Relaxed structures from a DFT study of a vacancy of Al at the 180° domain wall on (10-10) in wurtzite AlN

They can include metastable forms and reference structures, such as a clean host or a free molecule. Learned potentials proposed many of the starting structures, and made any amorphous part.

The defect with the wall at one place (Al215N216, charge -3), relaxed in r2SCAN+rVV10:
431
Lattice="14.9181 0 0 0 12.4148 0 -0.0006 1.5534 24.2525" pbc="T T T"
N 2.712 2.242 0.938
Al 4.632 2.242 0.947
N 7.686 2.242 0.936
Al 9.607 2.242 0.946
N 12.656 2.242 0.939
Al 14.576 2.241 0.949
N 2.713 5.347 0.936
Al 4.632 5.346 0.945
N 7.686 5.346 0.935
Al 9.606 5.346 0.945
N 12.655 5.346 0.936
Al 14.575 5.347 0.944
N 2.712 8.451 0.938
Al 4.632 8.451 0.947
N 7.686 8.45 0.936
Al 9.606 8.451 0.946
N 12.656 8.451 0.938
Al 14.576 8.452 0.949
N 2.712 11.554 0.938
Al 4.632 11.554 0.948
N 7.686 11.554 0.937
Al 9.607 11.554 0.947
N 12.656 11.554 0.939
Al 14.576 11.554 0.95
N 0.24 0.69 1.813
Al 2.128 0.69 1.807
N 5.216 0.691 1.81
Al 7.104 0.691 1.804
N 10.189 0.691 1.811
Al 12.077 0.69 1.809
N 0.241 3.796 1.806
Al 2.129 3.795 1.802
N 5.217 3.795 1.808
Al 7.104 3.795 1.802
N 10.187 3.795 1.81
Al 12.075 3.794 1.805
N 0.241 6.897 1.806
Al 2.129 6.898 1.802
N 5.217 6.898 1.807
Al 7.104 6.898 1.802
N 10.188 6.898 1.81
Al 12.075 6.899 1.805
N 0.24 10.002 1.813
Al 2.128 10.003 1.806
N 5.216 10.002 1.81
Al 7.104 10.002 1.804
N 10.189 10.002 1.811
Al 12.077 10.003 1.809
N 2.72 0.691 3.597
Al 4.616 0.69 3.612
N 7.698 0.691 3.596
Al 9.595 0.69 3.615
N 12.666 0.691 3.602
Al 14.564 0.688 3.621
N 2.722 3.796 3.592
Al 4.618 3.796 3.608
N 7.697 3.796 3.595
Al 9.593 3.795 3.613
N 12.664 3.795 3.598
Al 14.561 3.796 3.608
N 2.722 6.897 3.592
Al 4.618 6.898 3.608
N 7.697 6.897 3.594
Al 9.593 6.899 3.613
N 12.664 6.898 3.598
Al 14.561 6.897 3.608
N 2.72 10.002 3.597
Al 4.616 10.003 3.612
N 7.698 10.002 3.596
Al 9.595 10.003 3.615
N 12.666 10.003 3.602
Al 14.564 10.005 3.621
Al 2.129 2.245 4.493
N 5.213 2.246 4.483
Al 7.107 2.244 4.492
N 10.182 2.244 4.493
Al 12.079 2.241 4.502
N 0.234 2.251 4.481
N 0.234 5.347 4.487
Al 2.131 5.347 4.492
N 5.211 5.347 4.489
Al 7.107 5.347 4.492
N 10.181 5.347 4.494
Al 12.078 5.347 4.498
N 0.234 8.442 4.481
Al 2.129 8.449 4.493
N 5.213 8.448 4.483
Al 7.107 8.45 4.492
N 10.182 8.449 4.493
Al 12.079 8.452 4.502
N 0.23 11.554 4.501
Al 2.125 11.554 4.502
N 5.211 11.554 4.487
Al 7.105 11.554 4.493
N 10.185 11.554 4.494
Al 12.085 11.554 4.511
Al 4.621 2.246 6.293
N 7.705 2.249 6.276
Al 9.593 2.242 6.305
N 12.672 2.243 6.286
Al 14.566 2.246 6.297
N 2.74 2.252 6.269
N 2.732 5.347 6.275
Al 4.617 5.347 6.298
N 7.705 5.347 6.278
Al 9.593 5.347 6.306
N 12.674 5.347 6.283
Al 14.564 5.347 6.301
N 2.74 8.442 6.269
Al 4.621 8.447 6.293
N 7.705 8.445 6.276
Al 14.566 8.448 6.297
Al 9.593 8.451 6.305
N 12.672 8.451 6.286
N 2.739 11.554 6.277
Al 4.62 11.554 6.302
N 7.703 11.554 6.275
Al 9.591 11.554 6.304
N 12.673 11.554 6.297
Al 14.57 11.554 6.346
N 0.253 0.719 7.118
N 5.213 0.699 7.133
N 0.231 3.8 7.146
N 5.204 3.798 7.149
N 0.231 6.894 7.146
N 5.204 6.896 7.149
N 0.253 9.974 7.118
N 5.213 9.994 7.133
Al 2.147 0.698 7.154
Al 7.127 0.693 7.155
N 10.16 0.691 7.155
Al 12.09 0.69 7.187
Al 2.147 3.794 7.155
Al 7.121 3.796 7.157
N 10.172 3.796 7.158
Al 12.095 3.793 7.167
Al 2.147 6.9 7.155
Al 7.121 6.898 7.157
N 10.172 6.898 7.158
Al 12.095 6.9 7.167
Al 2.147 9.995 7.154
Al 7.127 10 7.155
N 10.16 10.002 7.155
Al 12.09 10.004 7.187
N 2.261 0.704 9.008
Al 5.295 0.695 9.025
N 7.217 0.703 9.019
N 12.138 0.701 9.046
Al 0.326 3.787 9.041
N 2.252 3.797 9.02
Al 5.292 3.794 9.039
N 7.213 3.801 9.026
N 12.187 3.797 9.033
Al 0.326 6.907 9.041
N 2.252 6.897 9.02
Al 5.292 6.9 9.039
N 7.213 6.893 9.026
N 12.187 6.897 9.033
N 2.261 9.991 9.008
Al 5.295 9.999 9.025
N 7.217 9.991 9.019
N 12.138 9.993 9.046
Al 0.327 0.668 9.052
Al 10.246 0.685 9.055
Al 10.273 3.791 9.051
Al 10.273 6.903 9.051
Al 0.327 10.026 9.052
Al 10.246 10.009 9.055
N 14.59 11.554 9.654
N 4.737 11.554 9.819
Al 2.82 2.234 9.901
N 4.717 2.248 9.9
Al 7.787 2.246 9.899
Al 12.77 2.229 9.908
N 9.664 2.25 9.905
N 14.655 2.251 9.889
Al 2.822 5.347 9.894
N 4.714 5.347 9.9
Al 7.796 5.347 9.9
N 9.682 5.347 9.906
Al 12.776 5.347 9.903
N 14.663 5.347 9.888
N 4.717 8.446 9.9
Al 7.787 8.448 9.899
N 9.664 8.443 9.905
N 14.655 8.443 9.889
Al 2.82 8.46 9.901
Al 12.77 8.465 9.908
Al 2.813 11.554 9.895
Al 7.738 11.554 9.924
N 9.635 11.554 9.913
Al 12.82 11.554 9.908
Al 0.327 2.207 11.711
Al 10.272 2.232 11.704
N 12.148 2.246 11.689
N 2.236 2.259 11.685
Al 5.303 2.252 11.707
N 7.198 2.255 11.691
Al 0.342 5.347 11.692
N 2.241 5.347 11.686
Al 5.303 5.347 11.702
N 7.201 5.347 11.694
Al 10.289 5.347 11.705
N 12.176 5.347 11.696
N 2.236 8.436 11.685
Al 5.303 8.443 11.707
N 7.198 8.439 11.691
N 12.148 8.449 11.689
Al 0.327 8.487 11.711
Al 10.272 8.463 11.704
N 2.668 11.555 11.688
Al 5.053 11.555 11.701
N 7.101 11.555 11.696
Al 10.28 11.554 11.702
N 12.153 11.555 11.694
Al 2.81 3.791 12.582
N 4.715 3.809 12.595
Al 7.788 3.794 12.588
N 9.682 3.798 12.595
Al 12.782 3.778 12.577
N 14.672 3.823 12.577
Al 2.81 6.903 12.582
N 4.715 6.885 12.595
Al 7.788 6.901 12.588
N 9.682 6.897 12.595
Al 12.782 6.916 12.577
N 14.672 6.871 12.577
N 4.733 9.934 12.635
Al 2.788 10.007 12.585
Al 7.734 10.023 12.578
N 9.645 10.007 12.591
Al 12.829 10.02 12.577
Al 2.788 13.102 12.585
Al 7.734 13.086 12.578
N 9.645 13.102 12.59
Al 12.829 13.089 12.577
N 4.733 13.175 12.634
N 14.615 0.857 12.69
N 14.615 9.838 12.69
Al 0.323 10.009 14.348
Al 0.323 13.1 14.348
Al 0.324 3.78 14.367
N 2.232 3.796 14.386
Al 5.296 3.795 14.382
N 7.197 3.797 14.388
Al 10.288 3.791 14.376
N 12.182 3.793 14.383
Al 0.324 6.915 14.367
N 2.232 6.899 14.386
Al 5.296 6.9 14.382
N 7.197 6.897 14.388
Al 10.288 6.903 14.376
N 12.182 6.902 14.383
N 2.234 9.999 14.406
Al 5.298 9.993 14.39
N 7.197 10 14.401
Al 10.268 10.008 14.369
N 12.146 10.008 14.392
N 2.234 13.111 14.406
Al 5.298 13.116 14.39
N 7.197 13.109 14.401
Al 10.268 13.102 14.369
N 12.146 13.101 14.392
Al 2.81 2.24 15.276
Al 7.789 2.243 15.273
N 9.683 2.248 15.282
Al 12.782 2.226 15.257
N 4.714 2.255 15.302
N 14.671 2.256 15.324
Al 2.81 5.347 15.271
N 4.713 5.347 15.289
Al 7.793 5.347 15.271
N 9.692 5.347 15.28
Al 12.777 5.347 15.263
N 14.67 5.347 15.282
N 4.714 8.439 15.302
N 9.683 8.447 15.282
N 14.671 8.438 15.324
Al 2.81 8.455 15.276
Al 7.789 8.452 15.273
Al 12.782 8.468 15.257
Al 2.811 11.555 15.266
N 4.717 11.555 15.291
Al 7.782 11.555 15.276
N 9.672 11.555 15.287
Al 12.765 11.555 15.259
N 14.657 11.555 15.302
Al 0.337 2.246 17.078
N 2.238 2.247 17.09
Al 5.304 2.247 17.074
N 7.204 2.246 17.08
Al 10.285 2.242 17.059
N 12.178 2.244 17.074
Al 0.334 5.347 17.063
N 2.235 5.347 17.08
Al 5.306 5.347 17.068
N 7.206 5.347 17.076
Al 10.286 5.347 17.061
N 12.182 5.347 17.071
Al 0.337 8.449 17.078
N 2.238 8.447 17.091
Al 5.304 8.448 17.074
N 7.204 8.449 17.08
Al 10.285 8.453 17.059
N 12.178 8.451 17.074
Al 0.333 11.555 17.061
N 2.236 11.555 17.085
Al 5.302 11.555 17.068
N 7.2 11.555 17.084
Al 10.282 11.555 17.058
N 12.175 11.555 17.08
Al 2.823 3.797 17.966
N 4.722 3.8 17.981
Al 7.798 3.796 17.961
N 9.694 3.796 17.97
Al 12.773 3.793 17.955
N 14.668 3.801 17.986
Al 2.823 6.898 17.966
N 4.722 6.895 17.981
Al 7.797 6.899 17.961
N 9.694 6.899 17.97
Al 12.773 6.901 17.955
N 14.668 6.893 17.986
Al 2.821 10.004 17.963
N 4.721 10.002 17.979
Al 7.795 10.003 17.961
N 9.691 10.002 17.97
Al 12.771 10.004 17.955
N 14.668 10.003 17.985
Al 2.821 13.106 17.963
N 4.721 13.108 17.979
Al 7.795 13.107 17.961
N 9.691 13.107 17.971
Al 12.771 13.106 17.955
N 14.668 13.106 17.985
Al 0.337 3.798 19.763
N 2.237 3.797 19.77
Al 5.31 3.797 19.762
N 7.21 3.796 19.764
Al 10.284 3.795 19.753
N 12.182 3.796 19.762
Al 0.337 6.897 19.763
N 2.237 6.898 19.77
Al 5.31 6.898 19.762
N 7.21 6.899 19.764
Al 10.284 6.9 19.753
N 12.182 6.899 19.762
Al 0.337 10.004 19.761
N 2.237 10.003 19.77
Al 5.309 10.003 19.76
N 7.208 10.003 19.765
Al 10.284 10.003 19.753
N 12.181 10.003 19.763
Al 0.337 13.106 19.761
N 2.237 13.107 19.77
Al 5.309 13.107 19.76
N 7.208 13.108 19.765
Al 10.284 13.107 19.753
N 12.181 13.107 19.763
Al 2.828 2.244 20.65
Al 7.801 2.244 20.647
Al 12.774 2.244 20.645
Al 7.802 5.347 20.647
Al 12.774 5.347 20.645
Al 2.828 8.451 20.649
Al 7.802 8.451 20.646
Al 12.774 8.452 20.644
Al 2.827 11.555 20.65
Al 7.801 11.555 20.646
Al 12.773 11.555 20.645
N 4.724 2.244 20.663
N 9.696 2.244 20.658
N 14.669 2.244 20.665
Al 2.829 5.347 20.652
N 4.725 5.347 20.665
N 9.697 5.348 20.657
N 14.669 5.347 20.668
N 4.724 8.451 20.662
N 9.696 8.451 20.657
N 14.669 8.451 20.664
N 4.724 11.555 20.663
N 9.696 11.555 20.657
N 14.669 11.555 20.666
N 2.23 2.244 22.449
N 7.203 2.244 22.446
N 12.175 2.244 22.446
N 7.204 5.348 22.446
N 12.175 5.347 22.445
N 2.229 8.452 22.448
N 7.203 8.451 22.446
N 12.175 8.452 22.445
N 2.229 11.556 22.449
N 7.203 11.555 22.446
N 12.175 11.556 22.446
Al 0.341 2.244 22.457
Al 5.314 2.244 22.456
Al 10.288 2.244 22.452
Al 0.341 5.347 22.458
N 2.23 5.347 22.45
Al 5.315 5.347 22.456
Al 10.287 5.347 22.452
Al 0.341 8.452 22.456
Al 5.315 8.452 22.455
Al 10.287 8.452 22.451
Al 0.341 11.556 22.457
Al 5.314 11.555 22.455
Al 10.287 11.555 22.451
Al 2.813 3.795 23.314
N 4.733 3.796 23.321
Al 7.787 3.796 23.312
N 9.706 3.796 23.319
Al 12.758 3.795 23.313
N 14.677 3.795 23.323
Al 2.813 6.9 23.313
N 4.733 6.9 23.32
Al 7.787 6.9 23.311
N 9.706 6.9 23.318
Al 12.757 6.9 23.311
N 14.676 6.9 23.32
Al 2.812 10.004 23.314
N 4.733 10.003 23.32
Al 7.786 10.004 23.312
N 9.706 10.003 23.319
Al 12.758 10.004 23.312
N 14.677 10.004 23.322
Al 2.812 13.107 23.314
N 4.733 13.107 23.321
Al 7.787 13.107 23.312
N 9.706 13.107 23.319
Al 12.758 13.107 23.313
N 14.677 13.107 23.323

The defect with the wall at one place (Al215N216, charge -3), relaxed in r2SCAN+rVV10:
431
Lattice="14.9181 0 0 0 12.4148 0 -0.0006 1.5534 24.2525" pbc="T T T"
N 2.708 2.242 0.938
Al 4.628 2.242 0.949
N 7.681 2.242 0.938
Al 9.601 2.242 0.947
N 12.651 2.243 0.935
Al 14.572 2.242 0.946
N 2.709 5.346 0.937
Al 4.628 5.346 0.948
N 7.681 5.346 0.938
Al 9.601 5.346 0.946
N 12.651 5.346 0.933
Al 14.572 5.347 0.942
N 2.708 8.451 0.938
Al 4.628 8.451 0.949
N 7.681 8.451 0.937
Al 9.601 8.451 0.946
N 12.652 8.45 0.935
Al 14.572 8.451 0.946
N 2.708 11.554 0.938
Al 4.628 11.554 0.949
N 7.681 11.554 0.938
Al 9.601 11.554 0.947
N 12.652 11.554 0.936
Al 14.572 11.554 0.947
N 0.236 0.691 1.81
Al 2.124 0.69 1.807
N 5.211 0.691 1.814
Al 7.098 0.69 1.807
N 10.182 0.691 1.812
Al 12.071 0.691 1.805
N 0.237 3.796 1.805
Al 2.125 3.795 1.804
N 5.211 3.795 1.812
Al 7.099 3.794 1.806
N 10.181 3.795 1.811
Al 12.07 3.795 1.802
N 0.237 6.897 1.805
Al 2.125 6.898 1.804
N 5.211 6.898 1.812
Al 7.099 6.899 1.806
N 10.181 6.898 1.811
Al 12.07 6.898 1.802
N 0.236 10.002 1.81
Al 2.124 10.002 1.807
N 5.211 10.002 1.813
Al 7.098 10.003 1.807
N 10.182 10.002 1.812
Al 12.071 10.002 1.805
N 2.714 0.691 3.598
Al 4.608 0.69 3.616
N 7.688 0.69 3.6
Al 9.584 0.69 3.614
N 12.658 0.692 3.597
Al 14.556 0.691 3.614
N 2.715 3.795 3.595
Al 4.609 3.794 3.613
N 7.687 3.794 3.599
Al 9.582 3.794 3.612
N 12.657 3.796 3.593
Al 14.554 3.797 3.604
N 2.715 6.898 3.595
Al 4.609 6.899 3.613
N 7.687 6.899 3.599
Al 9.582 6.899 3.612
N 12.657 6.897 3.593
Al 14.554 6.896 3.604
N 2.714 10.003 3.598
Al 4.608 10.003 3.615
N 7.688 10.003 3.6
Al 9.583 10.003 3.614
N 12.658 10.002 3.597
Al 14.556 10.002 3.614
Al 2.124 2.242 4.502
N 5.202 2.244 4.492
Al 7.1 2.241 4.505
N 10.172 2.243 4.493
Al 12.071 2.243 4.499
N 0.226 2.251 4.479
N 0.226 5.347 4.486
Al 2.126 5.347 4.498
N 5.202 5.347 4.494
Al 7.099 5.347 4.501
N 10.172 5.347 4.494
Al 12.071 5.347 4.498
N 0.226 8.443 4.479
N 5.202 8.449 4.492
N 10.172 8.45 4.493
Al 12.071 8.45 4.499
Al 2.124 8.451 4.502
Al 7.1 8.452 4.505
N 0.224 11.554 4.489
Al 2.122 11.554 4.507
N 5.201 11.554 4.495
Al 7.099 11.554 4.507
N 10.175 11.554 4.494
Al 12.076 11.554 4.506
N 2.714 2.243 6.28
Al 4.608 2.24 6.298
N 7.69 2.241 6.288
Al 9.589 2.239 6.302
N 12.653 2.249 6.279
Al 14.554 2.25 6.286
N 2.715 5.347 6.28
Al 4.612 5.347 6.299
N 7.688 5.347 6.285
Al 9.586 5.347 6.299
N 12.657 5.347 6.281
Al 14.557 5.347 6.292
N 12.653 8.444 6.279
Al 14.554 8.443 6.286
N 2.714 8.45 6.28
Al 4.608 8.453 6.298
N 7.69 8.453 6.288
Al 9.589 8.454 6.302
N 2.71 11.554 6.286
Al 4.605 11.554 6.304
N 7.692 11.554 6.288
Al 9.591 11.554 6.303
N 12.658 11.554 6.286
Al 14.564 11.554 6.312
N 0.218 0.718 7.142
N 0.217 9.976 7.142
Al 2.104 0.686 7.203
N 5.204 0.695 7.172
Al 7.096 0.686 7.199
N 10.177 0.692 7.181
Al 12.078 0.691 7.196
N 0.226 3.801 7.17
Al 2.122 3.791 7.182
N 5.204 3.795 7.178
Al 7.097 3.793 7.186
N 10.172 3.796 7.181
Al 12.069 3.795 7.187
N 0.226 6.892 7.17
Al 2.122 6.902 7.182
N 5.204 6.898 7.178
Al 7.097 6.901 7.186
N 10.172 6.897 7.182
Al 12.069 6.899 7.187
Al 2.104 10.007 7.203
N 5.204 9.998 7.172
Al 7.096 10.007 7.199
N 10.177 10.002 7.182
Al 12.079 10.002 7.196
N 2.716 0.7 8.965
Al 4.585 0.687 8.982
N 7.702 0.684 8.979
Al 9.591 0.68 8.999
N 12.669 0.702 8.969
Al 14.578 0.671 9
N 2.728 3.798 8.961
Al 4.611 3.789 8.99
N 7.697 3.795 8.97
Al 9.586 3.791 8.993
N 12.664 3.799 8.969
Al 14.558 3.791 8.986
N 2.728 6.895 8.961
Al 4.611 6.904 8.99
N 7.697 6.899 8.97
Al 9.586 6.902 8.993
N 12.664 6.895 8.969
Al 14.558 6.902 8.986
N 2.716 9.994 8.964
Al 4.585 10.007 8.982
N 7.702 10.01 8.979
Al 9.591 10.014 8.999
N 12.669 9.992 8.969
Al 14.578 10.022 9
N 0.252 11.554 9.688
Al 2.13 2.235 9.838
N 5.201 2.242 9.841
Al 7.116 2.235 9.846
N 10.161 2.244 9.845
N 0.222 2.259 9.833
N 0.226 5.347 9.83
Al 2.142 5.347 9.835
N 5.2 5.347 9.842
Al 7.117 5.347 9.845
N 10.164 5.347 9.848
Al 12.089 5.347 9.85
N 0.222 8.434 9.833
Al 2.13 8.458 9.838
N 5.201 8.452 9.841
Al 7.116 8.459 9.846
N 10.161 8.45 9.845
N 5.201 11.554 9.791
N 10.192 11.554 9.845
Al 12.091 2.238 9.854
Al 12.091 8.456 9.854
Al 2.047 11.554 9.929
Al 7.075 11.554 9.89
Al 12.149 11.554 9.88
N 2.81 11.554 11.604
Al 0.321 2.214 11.734
Al 5.296 2.249 11.731
Al 10.266 2.23 11.732
N 12.166 2.241 11.72
N 2.255 2.258 11.703
N 7.218 2.254 11.717
Al 0.332 5.347 11.716
N 2.257 5.347 11.706
Al 5.295 5.347 11.726
N 7.218 5.347 11.719
Al 10.275 5.347 11.732
N 12.185 5.347 11.723
N 2.255 8.436 11.703
Al 5.296 8.445 11.731
N 7.218 8.44 11.717
Al 0.321 8.48 11.734
Al 10.265 8.464 11.732
N 12.166 8.453 11.721
Al 4.901 11.554 11.668
N 7.153 11.554 11.731
Al 10.268 11.554 11.733
N 12.159 11.554 11.745
Al 2.823 3.792 12.572
N 4.716 3.808 12.597
Al 7.799 3.793 12.582
N 9.683 3.796 12.598
Al 12.789 3.78 12.571
N 14.669 3.821 12.579
Al 2.823 6.902 12.572
N 4.716 6.886 12.597
Al 7.799 6.902 12.582
N 9.683 6.898 12.598
Al 12.789 6.914 12.571
N 14.669 6.873 12.579
N 4.727 9.933 12.639
Al 2.804 10 12.569
Al 7.75 10.027 12.572
N 9.651 10.003 12.597
Al 12.857 10.023 12.57
Al 2.804 13.109 12.569
Al 7.75 13.082 12.572
N 9.651 13.106 12.597
Al 12.857 13.086 12.57
N 4.727 13.176 12.639
N 14.642 0.839 12.684
N 14.642 9.855 12.684
Al 0.334 3.779 14.37
N 2.239 3.794 14.382
Al 5.306 3.793 14.386
N 7.205 3.797 14.388
Al 10.297 3.791 14.382
N 12.189 3.793 14.383
Al 0.334 6.915 14.37
N 2.239 6.9 14.382
Al 5.306 6.901 14.386
N 7.205 6.897 14.388
Al 10.297 6.903 14.382
N 12.189 6.902 14.383
Al 0.334 10.011 14.35
N 2.244 10.006 14.393
Al 5.313 9.998 14.386
N 7.207 9.999 14.402
Al 10.284 10.007 14.373
N 12.163 10.007 14.392
Al 0.334 13.098 14.35
N 2.244 13.103 14.392
Al 5.313 13.111 14.386
N 7.207 13.11 14.402
Al 10.284 13.102 14.373
N 12.163 13.102 14.391
Al 2.818 2.236 15.268
Al 7.796 2.242 15.271
N 9.692 2.247 15.282
Al 12.789 2.227 15.257
N 4.722 2.252 15.299
N 14.679 2.255 15.32
Al 2.816 5.347 15.265
N 4.72 5.347 15.287
Al 7.799 5.347 15.27
N 9.698 5.347 15.28
Al 12.782 5.347 15.261
N 14.677 5.347 15.279
N 4.722 8.442 15.299
N 9.692 8.447 15.282
N 14.679 8.44 15.32
Al 2.818 8.458 15.268
Al 7.796 8.452 15.271
Al 12.789 8.467 15.257
Al 2.822 11.555 15.263
N 4.726 11.555 15.29
Al 7.791 11.555 15.272
N 9.684 11.555 15.285
Al 12.774 11.555 15.258
N 14.667 11.555 15.303
Al 0.344 2.245 17.076
N 2.244 2.245 17.084
Al 5.311 2.246 17.071
N 7.21 2.246 17.08
Al 10.291 2.242 17.06
N 12.184 2.244 17.074
Al 0.34 5.347 17.061
N 2.24 5.347 17.076
Al 5.311 5.347 17.067
N 7.211 5.347 17.075
Al 10.291 5.347 17.062
N 12.188 5.347 17.071
Al 0.344 8.449 17.076
N 2.244 8.45 17.084
Al 5.311 8.449 17.072
N 7.21 8.449 17.08
Al 10.291 8.453 17.06
N 12.184 8.451 17.074
Al 0.34 11.555 17.061
N 2.242 11.555 17.082
Al 5.31 11.555 17.067
N 7.208 11.555 17.083
Al 10.289 11.555 17.059
N 12.182 11.555 17.079
Al 2.827 3.796 17.962
N 4.726 3.799 17.979
Al 7.801 3.796 17.96
N 9.699 3.796 17.969
Al 12.778 3.793 17.954
N 14.674 3.801 17.983
Al 2.827 6.899 17.962
N 4.726 6.896 17.979
Al 7.801 6.899 17.96
N 9.699 6.898 17.969
Al 12.778 6.901 17.954
N 14.674 6.894 17.983
Al 2.827 10.004 17.961
N 4.726 10.002 17.978
Al 7.799 10.003 17.96
N 9.696 10.002 17.97
Al 12.776 10.004 17.955
N 14.673 10.003 17.983
Al 2.827 13.106 17.961
N 4.726 13.107 17.978
Al 7.799 13.107 17.96
N 9.696 13.107 17.97
Al 12.776 13.106 17.955
N 14.673 13.107 17.983
Al 0.34 3.798 19.761
N 2.24 3.797 19.767
Al 5.313 3.797 19.761
N 7.212 3.797 19.764
Al 10.287 3.796 19.754
N 12.184 3.796 19.76
Al 0.34 6.897 19.761
N 2.24 6.898 19.767
Al 5.313 6.898 19.761
N 7.212 6.899 19.764
Al 10.287 6.9 19.754
N 12.184 6.899 19.761
Al 0.34 10.004 19.76
N 2.24 10.003 19.767
Al 5.312 10.003 19.759
N 7.211 10.003 19.765
Al 10.286 10.003 19.753
N 12.184 10.003 19.762
Al 0.34 13.106 19.76
N 2.24 13.107 19.767
Al 5.312 13.107 19.759
N 7.211 13.107 19.765
Al 10.286 13.107 19.753
N 12.184 13.108 19.762
Al 2.83 2.244 20.648
Al 7.803 2.244 20.646
Al 12.776 2.244 20.644
Al 2.83 5.348 20.649
Al 7.803 5.348 20.647
Al 12.776 5.347 20.644
Al 2.83 8.451 20.648
Al 7.803 8.451 20.646
Al 12.776 8.451 20.643
Al 2.829 11.555 20.648
Al 7.802 11.555 20.646
Al 12.775 11.555 20.644
N 4.726 2.244 20.662
N 9.698 2.244 20.657
N 14.671 2.245 20.663
N 4.726 5.348 20.664
N 9.698 5.348 20.657
N 14.671 5.347 20.666
N 4.726 8.451 20.662
N 9.697 8.451 20.657
N 14.671 8.451 20.662
N 4.726 11.555 20.662
N 9.697 11.555 20.657
N 14.67 11.555 20.664
N 2.23 2.244 22.447
N 7.202 2.244 22.446
N 12.174 2.244 22.444
N 2.23 5.348 22.448
N 7.202 5.348 22.446
N 12.173 5.347 22.443
N 2.23 8.451 22.447
N 7.202 8.451 22.446
N 12.174 8.452 22.443
N 2.229 11.555 22.448
N 7.202 11.555 22.446
N 12.174 11.555 22.444
Al 0.341 2.244 22.455
Al 5.314 2.244 22.456
Al 10.286 2.244 22.452
Al 0.341 5.347 22.456
Al 5.314 5.348 22.457
Al 10.286 5.348 22.452
Al 0.341 8.452 22.454
Al 5.314 8.452 22.456
Al 10.286 8.452 22.452
Al 0.341 11.556 22.456
Al 5.314 11.555 22.456
Al 10.286 11.555 22.452
Al 2.811 3.796 23.314
N 4.732 3.796 23.323
Al 7.784 3.796 23.313
N 9.703 3.796 23.32
Al 12.756 3.796 23.31
N 14.676 3.796 23.321
Al 2.812 6.9 23.313
N 4.732 6.9 23.322
Al 7.784 6.9 23.312
N 9.703 6.9 23.319
Al 12.755 6.9 23.308
N 14.675 6.9 23.318
Al 2.811 10.004 23.313
N 4.732 10.003 23.322
Al 7.784 10.004 23.312
N 9.703 10.003 23.319
Al 12.756 10.004 23.31
N 14.676 10.003 23.32
Al 2.811 13.107 23.314
N 4.732 13.107 23.323
Al 7.784 13.107 23.313
N 9.703 13.107 23.32
Al 12.756 13.107 23.311
N 14.676 13.107 23.321
